Relaxed surfaces of GeSi7 (P-43m)

Miller indices refer to the conventional cell with roughly a = 5.5 Å. A slab's termination, or an adsorbate's site, needn't be the most stable one. Unless it was free, the lattice is the bulk crystal's, which may come from another functional.

A (100) slab with O added as an adsorbate (4 Ge, 1 O and 28 Si atoms), relaxed in r2SCAN with the first 22 atoms held:
33
Lattice="5.4685 0 0 0 10.937 0 0 0 24.837" pbc="T T F"
Ge 4.655 10.757 5.677
Si 3.135 8.979 6.464
Si 4.142 6.943 6.891
Si 1.04 9.778 7.07
Si 3.77 1.604 7.239
Si 2.12 3.371 7.438
Si 2.875 5.459 8.284
Si 0.081 2.641 8.413
Si 5.454 8.164 8.416
Si 2.609 10.915 8.506
Si 4.191 4.065 9.732
Si 1.444 6.79 9.668
Si 4.056 9.513 9.795
Si 1.304 1.313 9.934
Ge 0.118 5.433 11.09
Si 2.78 2.695 11.17
Si 2.689 8.164 11.167
Ge 5.35 10.901 11.247
Si 4.164 6.782 12.403
Si 1.412 4.045 12.542
Si 1.277 9.534 12.605
Si 4.024 1.322 12.669
Si 2.858 5.439 13.811
Si 5.459 2.699 13.94
Si 5.449 8.058 13.906
Si 2.548 0.098 14.045
Si 3.568 9.093 14.868
Si 1.518 6.776 15.185
Si 4.3 4.228 15.302
Si 1.161 1.369 15.515
O 2.582 8.056 15.635
Si 2.168 3.424 15.922
Ge 0.628 5.145 16.796

A (100) slab with S added as an adsorbate (4 Ge, 1 S and 28 Si atoms), relaxed in r2SCAN with the first 22 atoms held:
33
Lattice="5.4685 0 0 0 10.937 0 0 0 24.837" pbc="T T F"
Ge 4.655 10.757 5.677
Si 3.135 8.979 6.464
Si 4.142 6.943 6.891
Si 1.04 9.778 7.07
Si 3.77 1.604 7.239
Si 2.12 3.371 7.438
Si 2.875 5.459 8.284
Si 0.081 2.641 8.413
Si 5.454 8.164 8.416
Si 2.609 10.915 8.506
Si 4.191 4.065 9.732
Si 1.444 6.79 9.668
Si 4.056 9.513 9.795
Si 1.304 1.313 9.934
Ge 0.118 5.433 11.09
Si 2.78 2.695 11.17
Si 2.689 8.164 11.167
Ge 5.35 10.901 11.247
Si 4.164 6.782 12.403
Si 1.412 4.045 12.542
Si 1.277 9.534 12.605
Si 4.024 1.322 12.669
Si 2.843 5.457 13.832
Si 5.451 2.687 13.937
Si 5.461 8.068 13.924
Si 2.57 0.076 14.029
Si 3.7 9.205 14.962
Si 1.402 6.674 15.238
Si 4.199 4.146 15.292
Si 1.099 1.258 15.484
Si 2.066 3.318 15.932
S 2.634 8.122 16.428
Ge 0.502 5.013 16.815

A (100) slab (4 Ge and 28 Si atoms), relaxed in r2SCAN with the first 22 atoms held:
32
Lattice="5.4685 0 0 0 10.937 0 0 0 24.837" pbc="T T F"
Ge 4.655 10.757 5.677
Si 3.135 8.979 6.464
Si 4.142 6.943 6.891
Si 1.04 9.778 7.07
Si 3.77 1.604 7.239
Si 2.12 3.371 7.438
Si 2.875 5.459 8.284
Si 0.081 2.641 8.413
Si 5.454 8.164 8.416
Si 2.609 10.915 8.506
Si 4.191 4.065 9.732
Si 1.444 6.79 9.668
Si 4.056 9.513 9.795
Si 1.304 1.313 9.934
Ge 0.118 5.433 11.09
Si 2.78 2.695 11.17
Si 2.689 8.164 11.167
Ge 5.35 10.901 11.247
Si 4.164 6.782 12.403
Si 1.412 4.045 12.542
Si 1.277 9.534 12.605
Si 4.024 1.322 12.669
Si 2.85 5.451 13.831
Si 0.009 2.702 13.922
Si 5.385 8.114 13.924
Si 2.597 10.924 14.051
Si 3.354 8.844 14.911
Si 1.698 7.086 15.098
Si 4.44 4.332 15.261
Si 1.35 1.495 15.431
Si 2.348 3.533 15.863
Ge 0.822 5.302 16.662

A (100) slab (4 Ge and 28 Si atoms), relaxed in HSE06+D4 with the first 22 atoms held:
32
Lattice="5.4685 0 0 0 10.937 0 0 0 24.837" pbc="T T F"
Ge 4.655 10.757 5.677
Si 3.135 8.979 6.464
Si 4.142 6.943 6.891
Si 1.04 9.778 7.07
Si 3.77 1.604 7.239
Si 2.12 3.371 7.438
Si 2.875 5.459 8.284
Si 0.081 2.641 8.413
Si 5.454 8.164 8.416
Si 2.609 10.915 8.506
Si 4.191 4.065 9.732
Si 1.444 6.79 9.668
Si 4.056 9.513 9.795
Si 1.304 1.313 9.934
Ge 0.118 5.433 11.09
Si 2.78 2.695 11.17
Si 2.689 8.164 11.167
Ge 5.35 10.901 11.247
Si 4.164 6.782 12.403
Si 1.412 4.045 12.542
Si 1.277 9.534 12.605
Si 4.024 1.322 12.669
Si 2.85 5.468 13.791
Si 0.002 2.708 13.9
Si 5.401 8.099 13.904
Si 2.581 0.021 14.047
Si 3.305 8.821 14.785
Si 1.67 7.035 15.1
Si 4.394 4.307 15.228
Si 1.255 1.438 15.449
Si 2.304 3.458 15.848
Ge 0.758 5.255 16.738

A (100) slab with O added as an adsorbate (4 Ge, 1 O and 28 Si atoms), relaxed in HSE06+D4 with the first 22 atoms held:
33
Lattice="5.4685 0 0 0 10.937 0 0 0 24.837" pbc="T T F"
Ge 4.655 10.757 5.677
Si 3.135 8.979 6.464
Si 4.142 6.943 6.891
Si 1.04 9.778 7.07
Si 3.77 1.604 7.239
Si 2.12 3.371 7.438
Si 2.875 5.459 8.284
Si 0.081 2.641 8.413
Si 5.454 8.164 8.416
Si 2.609 10.915 8.506
Si 4.191 4.065 9.732
Si 1.444 6.79 9.668
Si 4.056 9.513 9.795
Si 1.304 1.313 9.934
Ge 0.118 5.433 11.09
Si 2.78 2.695 11.17
Si 2.689 8.164 11.167
Ge 5.35 10.901 11.247
Si 4.164 6.782 12.403
Si 1.412 4.045 12.542
Si 1.277 9.534 12.605
Si 4.024 1.322 12.669
Si 2.856 5.448 13.781
Si 5.455 2.701 13.91
Si 5.449 8.056 13.886
Si 2.539 0.111 14.029
Si 3.544 9.084 14.808
Si 1.51 6.766 15.153
Si 4.3 4.233 15.252
Si 1.132 1.356 15.496
O 2.572 8.055 15.592
Si 2.174 3.399 15.885
Ge 0.619 5.137 16.774

A (100) slab with S added as an adsorbate (4 Ge, 1 S and 28 Si atoms), relaxed in HSE06+D4 with the first 22 atoms held:
33
Lattice="5.4685 0 0 0 10.937 0 0 0 24.837" pbc="T T F"
Ge 4.655 10.757 5.677
Si 3.135 8.979 6.464
Si 4.142 6.943 6.891
Si 1.04 9.778 7.07
Si 3.77 1.604 7.239
Si 2.12 3.371 7.438
Si 2.875 5.459 8.284
Si 0.081 2.641 8.413
Si 5.454 8.164 8.416
Si 2.609 10.915 8.506
Si 4.191 4.065 9.732
Si 1.444 6.79 9.668
Si 4.056 9.513 9.795
Si 1.304 1.313 9.934
Ge 0.118 5.433 11.09
Si 2.78 2.695 11.17
Si 2.689 8.164 11.167
Ge 5.35 10.901 11.247
Si 4.164 6.782 12.403
Si 1.412 4.045 12.542
Si 1.277 9.534 12.605
Si 4.024 1.322 12.669
Si 2.842 5.463 13.802
Si 5.444 2.692 13.902
Si 5.462 8.065 13.898
Si 2.556 0.098 14.01
Si 3.663 9.187 14.883
Si 4.207 4.156 15.246
Si 1.389 6.658 15.193
Si 1.071 1.257 15.46
Si 2.079 3.305 15.886
S 2.614 8.122 16.364
Ge 0.496 5.017 16.789
